Relaxed structures: Cmcm TiSi2(010) on Fddd TiGe2(001)

5 cells of TiSi2(010) on 3 of TiGe2(001), with [10-1] along [100]; the film is strained by +3.0% and +0.0% in the plane and −0.7% along its normal. The learned potential PET-MAD placed the film on the substrate, for up to three pairs of terminations. DFT then relaxed up to 6 Å on each side of the interface, with the rest of the substrate held and the rest of the film rigid, and the same atoms of each slab alone.

The interface (36 Ge, 40 Si and 38 Ti atoms), relaxed in r2SCAN+rVV10:
114
Lattice="-2.5294 4.3312 0 -9.8601 -8.6623 0 0 0 38.4" pbc="T T F"
Ge -9.893 -5.924 7.069
Ge -9.908 -2.736 7.064
Ge -4.935 -2.736 7.064
Ge -7.45 -1.593 7.069
Ge -2.477 -1.593 7.069
Ge -2.492 1.595 7.064
Ti -7.417 -4.335 7.228
Ti -4.973 -0.003 7.228
Ti -2.53 4.328 7.228
Ge -9.921 -7.228 9.308
Ge -7.354 -5.773 9.308
Ti -9.903 -4.332 9.251
Ge -7.478 -2.897 9.308
Ge -4.911 -1.442 9.308
Ti -7.459 -0.001 9.251
Ti -2.486 -0.001 9.251
Ge -5.034 1.434 9.308
Ge -2.467 2.889 9.308
Ge -8.681 -5.067 11.444
Ge -11.127 -3.597 11.445
Ge -6.154 -3.597 11.445
Ge -6.238 -0.736 11.444
Ge -1.265 -0.736 11.444
Ge -3.711 0.734 11.445
Ti -8.681 -2.165 11.464
Ti -3.708 -2.165 11.464
Ti -1.265 2.166 11.464
Ti -8.653 -6.489 13.639
Ge -6.21 -5.044 13.598
Ge -8.696 -3.599 13.636
Ti -6.195 -2.165 13.594
Ge -3.693 -0.732 13.637
Ge -6.18 0.712 13.597
Ti -3.737 2.158 13.64
Ge -11.159 -5.034 13.654
Ge -1.232 0.703 13.654
Ge -4.953 -2.916 15.734
Ge -7.435 -1.414 15.734
Ti -7.413 -4.298 15.789
Ti -4.976 -0.031 15.789
Ge -9.9 -5.749 15.853
Ge -9.964 -2.812 15.877
Ge -2.425 -1.518 15.877
Ti 0 0.001 15.885
Ge -2.489 1.419 15.853
Ti -4.929 -4.33 17.886
Ge -7.479 -2.836 17.879
Ge -4.91 -1.493 17.879
Ti -9.945 -4.227 18.019
Ti -2.442 -0.102 18.019
Ge -9.9 -7.027 18.141
Ge -7.422 -5.596 18.079
Ge -4.965 1.267 18.08
Ge -2.487 2.698 18.141
Ti -4.311 -2.519 20.088
Ti -8.074 -1.809 20.087
Ti -9.858 -8.661 20.221
Ti -8.872 -5.408 20.259
Ti -3.514 1.08 20.259
Si -6.645 -3.897 20.442
Si -5.74 -0.431 20.441
Si -10.147 -3.249 20.623
Si -2.238 -1.079 20.623
Si -11.123 -6.495 20.748
Si -4.927 -4.329 22.128
Si -8.372 -3.517 22.17
Si -4.013 -0.81 22.17
Si -9.342 -6.996 22.284
Si -3.043 2.669 22.284
Ti -7.125 -5.669 22.825
Ti -6.192 -2.164 22.771
Ti -5.259 1.342 22.825
Ti -10.617 -4.795 22.877
Ti -1.768 0.468 22.877
Si -9.858 -8.66 24.814
Si -11.122 -6.495 24.843
Si -8.874 -5.206 24.806
Si -6.665 -3.899 24.795
Si -10.149 -3.041 24.824
Si -4.454 -2.591 24.782
Si -7.93 -1.736 24.782
Si -2.236 -1.286 24.824
Si -5.719 -0.428 24.795
Si -3.511 0.879 24.806
Ti -9.377 -6.928 26.784
Ti -4.927 -4.329 26.784
Ti -8.417 -3.463 26.784
Ti -3.967 -0.864 26.784
Ti -3.007 2.601 26.784
Si -7.152 -5.628 27.381
Si -10.642 -4.762 27.381
Si -6.192 -2.164 27.381
Si -1.742 0.435 27.381
Si -5.232 1.301 27.381
Si -9.858 -8.659 29
Si -8.898 -5.194 29
Si -4.448 -2.596 29
Si -7.937 -1.729 29
Si -3.487 0.869 29
Ti -11.122 -6.494 29.467
Ti -6.672 -3.895 29.467
Ti -10.162 -3.029 29.467
Ti -2.222 -1.297 29.467
Ti -5.712 -0.43 29.467
Si -9.383 -6.93 31.471
Si -7.15 -5.626 31.484
Si -10.64 -4.76 31.484
Si -4.933 -4.331 31.471
Si -8.423 -3.465 31.471
Si -6.19 -2.161 31.484
Si -3.973 -0.867 31.471
Si -1.74 0.438 31.484
Si -5.229 1.304 31.484
Si -3.013 2.598 31.471

The strained slab of Cmcm TiSi2(010) alone (40 Si and 20 Ti atoms), relaxed in r2SCAN+rVV10:
60
Lattice="-2.5294 4.3312 0 -9.8601 -8.6623 0 0 0 25.6" pbc="T T F"
Ti -8.895 -5.196 7.161
Ti -12.384 -4.33 7.161
Ti -4.445 -2.597 7.161
Ti -7.934 -1.731 7.161
Ti -3.485 0.868 7.161
Si -11.12 -6.495 7.302
Si -6.67 -3.897 7.302
Si -10.159 -3.031 7.302
Si -2.22 -1.298 7.302
Si -5.71 -0.432 7.302
Si -9.375 -6.928 9.042
Si -8.415 -3.463 9.042
Si -3.965 -0.865 9.042
Si -7.454 0.002 9.042
Si -3.004 2.6 9.042
Ti -7.15 -5.629 9.715
Ti -10.639 -4.763 9.715
Ti -6.19 -2.164 9.715
Ti -1.74 0.434 9.715
Ti -5.229 1.301 9.715
Si -11.12 -6.495 11.69
Si -8.895 -5.196 11.674
Si -12.384 -4.329 11.674
Si -6.67 -3.897 11.69
Si -10.159 -3.03 11.69
Si -4.445 -2.597 11.674
Si -7.935 -1.731 11.674
Si -2.22 -1.298 11.69
Si -5.709 -0.432 11.69
Si -3.485 0.868 11.674
Ti -9.375 -6.928 13.666
Ti -8.414 -3.463 13.666
Ti -3.964 -0.864 13.666
Ti -7.454 0.002 13.666
Ti -3.004 2.601 13.666
Si -7.15 -5.629 14.264
Si -10.639 -4.762 14.264
Si -6.189 -2.164 14.264
Si -1.74 0.435 14.264
Si -5.229 1.301 14.264
Si -8.895 -5.195 15.882
Si -12.384 -4.328 15.882
Si -4.445 -2.596 15.882
Si -7.934 -1.729 15.882
Si -3.485 0.869 15.882
Ti -11.119 -6.494 16.35
Ti -6.67 -3.896 16.35
Ti -10.159 -3.029 16.35
Ti -2.22 -1.297 16.35
Ti -5.709 -0.43 16.35
Si -9.38 -6.93 18.353
Si -7.147 -5.626 18.367
Si -10.637 -4.76 18.367
Si -4.93 -4.332 18.353
Si -8.42 -3.465 18.353
Si -6.187 -2.161 18.367
Si -3.97 -0.867 18.353
Si -1.737 0.438 18.367
Si -5.227 1.304 18.367
Si -3.01 2.598 18.353

The interface (36 Ge, 40 Si and 38 Ti atoms), relaxed in r2SCAN+rVV10:
114
Lattice="-2.5294 4.3312 0 -9.8601 -8.6623 0 0 0 38.4" pbc="T T F"
Ge -9.893 -5.924 6.915
Ge -9.908 -2.736 6.909
Ge -4.935 -2.736 6.909
Ge -7.45 -1.593 6.915
Ge -2.477 -1.593 6.915
Ge -2.492 1.595 6.909
Ti -7.417 -4.335 7.074
Ti -4.973 -0.003 7.074
Ti -2.53 4.328 7.074
Ti -9.903 -4.332 9.096
Ti -7.459 -0.001 9.096
Ti -2.486 -0.001 9.096
Ge -9.921 -7.228 9.153
Ge -7.354 -5.773 9.153
Ge -7.478 -2.897 9.153
Ge -4.911 -1.442 9.153
Ge -5.034 1.434 9.153
Ge -2.467 2.889 9.153
Ge -8.681 -5.067 11.29
Ge -11.127 -3.597 11.291
Ge -6.154 -3.597 11.291
Ti -8.681 -2.165 11.31
Ti -3.708 -2.165 11.31
Ge -6.238 -0.736 11.29
Ge -1.265 -0.736 11.29
Ge -3.711 0.734 11.291
Ti -1.265 2.166 11.31
Ge -8.66 -3.613 13.449
Ti -8.632 -6.487 13.461
Ge -6.174 -5.051 13.451
Ge -11.146 -5.046 13.498
Ti -6.203 -2.176 13.461
Ge -3.751 -0.709 13.467
Ge -6.217 0.713 13.496
Ge -1.223 0.708 13.466
Ti -3.752 2.165 13.473
Ti -7.417 -4.331 15.608
Ge -9.915 -2.879 15.625
Ge -7.448 -1.455 15.625
Ge -2.482 -1.419 15.633
Ge -2.492 1.416 15.632
Ti -9.857 -8.634 15.718
Ge -9.901 -5.779 15.666
Ge -4.933 -2.886 15.665
Ti -4.978 -0.031 15.717
Ti -9.847 -4.223 17.785
Ti -7.515 -0.11 17.784
Ti -2.489 -0.002 17.845
Ge -4.998 1.557 17.842
Ge -2.504 2.768 17.844
Ge -7.595 -5.672 17.858
Ge -7.24 -2.992 17.866
Ge -9.814 -7.378 18.105
Ge -5.02 -1.294 18.105
Si -8.691 -2.172 19.626
Si -9.578 -5.593 19.893
Si -5.268 -3.083 19.895
Si -0.819 -0.527 19.885
Si -4.166 0.515 19.885
Ti -7.424 -4.337 20.443
Ti -3.066 -1.744 20.426
Ti -1.92 1.731 20.43
Ti -10.942 -3.477 20.506
Ti -6.436 -0.87 20.503
Si -10.115 -7.377 22.432
Si -7.89 -6.076 22.428
Si -11.382 -5.217 22.41
Si -5.688 -4.769 22.424
Si -9.16 -3.907 22.424
Si -6.958 -2.6 22.428
Si -4.733 -1.299 22.431
Si -2.493 -0.007 22.396
Si -5.995 0.872 22.408
Si -3.758 2.158 22.4
Ti -9.641 -5.637 24.414
Ti -5.207 -3.04 24.413
Ti -8.689 -2.173 24.427
Ti -0.757 -0.45 24.405
Ti -4.232 0.435 24.404
Si -7.424 -4.338 24.985
Si -10.914 -3.472 24.985
Si -2.974 -1.74 24.985
Si -6.464 -0.874 24.985
Si -2.014 1.725 24.985
Si -7.904 -6.072 26.556
Si -11.393 -5.205 26.556
Si -6.943 -2.607 26.556
Si -2.493 -0.008 26.556
Si -5.983 0.858 26.556
Ti -10.127 -7.371 27.114
Ti -5.678 -4.772 27.114
Ti -9.167 -3.906 27.114
Ti -4.717 -1.307 27.114
Ti -3.757 2.158 27.114
Si -9.646 -5.636 29.109
Si -7.419 -4.335 29.122
Si -10.909 -3.468 29.122
Si -5.196 -3.038 29.109
Si -8.685 -2.171 29.109
Si -2.969 -1.736 29.122
Si -6.459 -0.87 29.122
Si -0.746 -0.439 29.109
Si -4.235 0.427 29.109
Si -2.009 1.729 29.122
Ti -7.905 -6.071 31.076
Ti -11.394 -5.205 31.076
Ti -6.944 -2.606 31.076
Ti -2.495 -0.007 31.076
Ti -5.984 0.859 31.076
Si -10.13 -7.371 31.625
Si -5.68 -4.773 31.625
Si -9.17 -3.906 31.625
Si -4.72 -1.308 31.625
Si -3.76 2.157 31.625

The strained slab of Cmcm TiSi2(010) alone (40 Si and 20 Ti atoms), relaxed in r2SCAN+rVV10:
60
Lattice="-2.5294 4.3312 0 -9.8601 -8.6623 0 0 0 25.6" pbc="T T F"
Si -9.649 -5.641 7.034
Si -5.199 -3.043 7.034
Si -8.688 -2.176 7.034
Si -0.749 -0.444 7.034
Si -4.239 0.422 7.034
Ti -7.424 -4.342 7.483
Ti -10.914 -3.476 7.483
Ti -2.974 -1.743 7.483
Ti -6.463 -0.877 7.483
Ti -2.014 1.722 7.483
Si -10.129 -7.374 9.445
Si -7.904 -6.074 9.448
Si -11.394 -5.208 9.448
Si -5.679 -4.775 9.444
Si -9.169 -3.909 9.444
Si -6.944 -2.609 9.448
Si -4.719 -1.31 9.445
Si -2.494 -0.01 9.448
Si -5.984 0.856 9.448
Si -3.759 2.155 9.444
Ti -9.649 -5.641 11.434
Ti -5.199 -3.042 11.434
Ti -8.689 -2.176 11.434
Ti -0.749 -0.444 11.434
Ti -4.239 0.423 11.434
Si -7.424 -4.342 12.019
Si -10.914 -3.475 12.019
Si -2.974 -1.743 12.019
Si -6.464 -0.877 12.019
Si -2.014 1.722 12.019
Si -7.903 -6.075 13.589
Si -11.393 -5.208 13.589
Si -6.943 -2.61 13.589
Si -2.493 -0.011 13.589
Si -5.983 0.855 13.589
Ti -10.127 -7.374 14.147
Ti -5.677 -4.775 14.147
Ti -9.167 -3.909 14.147
Ti -4.717 -1.31 14.147
Ti -3.757 2.155 14.147
Si -9.645 -5.64 16.142
Si -5.195 -3.041 16.142
Si -8.685 -2.175 16.142
Si -0.746 -0.442 16.142
Si -4.235 0.424 16.142
Si -7.419 -4.338 16.156
Si -10.909 -3.472 16.156
Si -2.969 -1.739 16.156
Si -6.459 -0.873 16.156
Si -2.009 1.726 16.156
Ti -7.904 -6.074 18.109
Ti -11.394 -5.208 18.109
Ti -6.944 -2.609 18.109
Ti -2.494 -0.01 18.109
Ti -5.984 0.856 18.109
Si -10.13 -7.375 18.658
Si -5.68 -4.776 18.658
Si -9.169 -3.91 18.658
Si -4.72 -1.311 18.658
Si -3.759 2.154 18.658

The interface (36 Ge, 40 Si and 38 Ti atoms), relaxed in r2SCAN+rVV10:
114
Lattice="-2.5294 4.3312 0 -9.8601 -8.6623 0 0 0 38.4" pbc="T T F"
Ge -9.893 -5.924 7.093
Ge -9.908 -2.736 7.087
Ge -4.935 -2.736 7.087
Ge -7.45 -1.593 7.093
Ge -2.477 -1.593 7.093
Ge -2.492 1.595 7.087
Ti -7.417 -4.335 7.252
Ti -4.973 -0.003 7.252
Ti -2.53 4.328 7.252
Ge -9.921 -7.228 9.331
Ge -7.354 -5.773 9.331
Ti -9.903 -4.332 9.274
Ge -7.478 -2.897 9.331
Ge -4.911 -1.442 9.331
Ti -7.459 -0.001 9.274
Ti -2.486 -0.001 9.274
Ge -5.034 1.434 9.331
Ge -2.467 2.889 9.331
Ge -8.681 -5.067 11.468
Ge -11.127 -3.597 11.469
Ge -6.154 -3.597 11.469
Ti -8.681 -2.165 11.488
Ti -3.708 -2.165 11.488
Ge -6.238 -0.736 11.468
Ge -1.265 -0.736 11.468
Ge -3.711 0.734 11.469
Ti -1.265 2.166 11.488
Ti -8.631 -6.502 13.643
Ge -11.154 -5.053 13.616
Ge -1.243 0.719 13.617
Ge -6.181 -5.042 13.657
Ge -8.646 -3.608 13.656
Ti -6.197 -2.165 13.692
Ge -3.748 -0.724 13.661
Ge -6.21 0.711 13.659
Ti -3.765 2.169 13.652
Ge -9.898 -5.745 15.786
Ge -9.908 -2.904 15.841
Ge -2.502 1.398 15.802
Ti -2.533 4.326 15.758
Ti -7.425 -4.366 15.864
Ge -4.922 -2.918 15.887
Ge -7.476 -1.423 15.888
Ge -2.496 -1.428 15.861
Ti -4.975 0.023 15.873
Ge -9.808 -7.22 17.863
Ge -2.587 2.895 17.878
Ti -10.039 -4.392 18.072
Ge -7.42 -2.903 18.062
Ge -5.026 -1.45 18.069
Ti -2.333 0.071 18.138
Ge -7.501 -5.848 18.156
Ti -4.952 -4.334 18.21
Ge -4.906 1.504 18.159
Si -1.327 2.153 19.997
Si -0.087 -0.02 20.116
Si -8.88 -5.14 20.274
Si -10.15 -3.025 20.301
Si -2.349 -1.332 20.329
Si -3.602 0.793 20.302
Si -6.647 -3.863 20.368
Si -4.558 -2.663 20.383
Si -7.926 -1.675 20.379
Si -5.835 -0.475 20.371
Ti -9.439 -6.938 22.149
Ti -3.066 2.592 22.174
Ti -8.443 -3.448 22.275
Ti -4.061 -0.898 22.288
Ti -4.986 -4.337 22.445
Si -10.693 -4.769 22.783
Si -1.812 0.423 22.776
Si -7.211 -5.644 22.879
Si -6.252 -2.173 22.89
Si -5.293 1.297 22.887
Si -8.976 -5.214 24.43
Si -0.058 -0.005 24.38
Si -3.526 0.869 24.433
Si -4.504 -2.598 24.487
Si -8.001 -1.748 24.483
Ti -6.732 -3.905 25
Ti -10.222 -3.039 25
Ti -2.282 -1.306 25
Ti -5.772 -0.44 25
Ti -1.322 2.159 25
Si -9.436 -6.936 26.974
Si -7.211 -5.638 26.979
Si -10.701 -4.771 26.979
Si -4.986 -4.338 26.974
Si -8.476 -3.471 26.974
Si -6.251 -2.173 26.979
Si -4.026 -0.873 26.974
Si -1.801 0.426 26.979
Si -5.291 1.292 26.979
Si -3.066 2.592 26.974
Ti -8.953 -5.205 28.931
Ti -4.503 -2.606 28.931
Ti -7.992 -1.74 28.931
Ti -0.053 -0.007 28.931
Ti -3.542 0.859 28.931
Si -6.729 -3.903 29.56
Si -10.219 -3.037 29.56
Si -2.279 -1.305 29.56
Si -5.769 -0.438 29.56
Si -1.319 2.16 29.56
Si -9.436 -6.935 31.276
Si -4.986 -4.336 31.276
Si -8.475 -3.47 31.276
Si -4.025 -0.871 31.276
Si -3.065 2.594 31.276
Ti -7.21 -5.635 31.444
Ti -10.699 -4.769 31.444
Ti -6.249 -2.17 31.444
Ti -1.8 0.428 31.444
Ti -5.289 1.295 31.444

The strained slab of Cmcm TiSi2(010) alone (40 Si and 20 Ti atoms), relaxed in r2SCAN+rVV10:
60
Lattice="-2.5294 4.3312 0 -9.8601 -8.6623 0 0 0 25.6" pbc="T T F"
Si -8.959 -5.211 7.137
Si -4.511 -2.613 7.137
Si -8.001 -1.748 7.137
Si -0.061 -0.016 7.137
Si -3.551 0.852 7.138
Si -6.737 -3.913 7.206
Si -10.224 -3.046 7.206
Si -2.286 -1.315 7.206
Si -5.776 -0.449 7.206
Si -1.326 2.151 7.206
Ti -9.441 -6.945 9.244
Ti -4.991 -4.346 9.244
Ti -8.48 -3.48 9.245
Ti -4.03 -0.881 9.245
Ti -3.07 2.584 9.245
Si -7.216 -5.646 9.677
Si -10.705 -4.779 9.677
Si -6.255 -2.18 9.677
Si -1.805 0.418 9.677
Si -5.295 1.284 9.677
Si -8.96 -5.213 11.326
Si -4.51 -2.614 11.326
Si -8 -1.747 11.326
Si -0.06 -0.015 11.326
Si -3.55 0.851 11.326
Ti -6.735 -3.913 11.928
Ti -10.225 -3.047 11.928
Ti -2.286 -1.314 11.928
Ti -5.775 -0.448 11.928
Ti -1.325 2.151 11.928
Si -9.44 -6.945 13.902
Si -7.215 -5.646 13.907
Si -10.704 -4.78 13.907
Si -4.99 -4.346 13.902
Si -8.479 -3.48 13.902
Si -6.255 -2.181 13.907
Si -4.029 -0.881 13.902
Si -1.805 0.418 13.907
Si -5.294 1.284 13.907
Si -3.069 2.584 13.902
Ti -8.956 -5.213 15.859
Ti -4.506 -2.614 15.859
Ti -7.996 -1.748 15.859
Ti -0.056 -0.015 15.859
Ti -3.546 0.851 15.859
Si -6.733 -3.912 16.488
Si -10.222 -3.045 16.488
Si -2.283 -1.313 16.488
Si -5.772 -0.447 16.488
Si -1.323 2.152 16.488
Si -9.439 -6.943 18.204
Si -4.989 -4.344 18.204
Si -8.479 -3.478 18.204
Si -4.029 -0.879 18.204
Si -3.069 2.586 18.204
Ti -7.213 -5.643 18.372
Ti -10.703 -4.777 18.372
Ti -6.253 -2.179 18.372
Ti -1.803 0.42 18.372
Ti -5.293 1.287 18.372
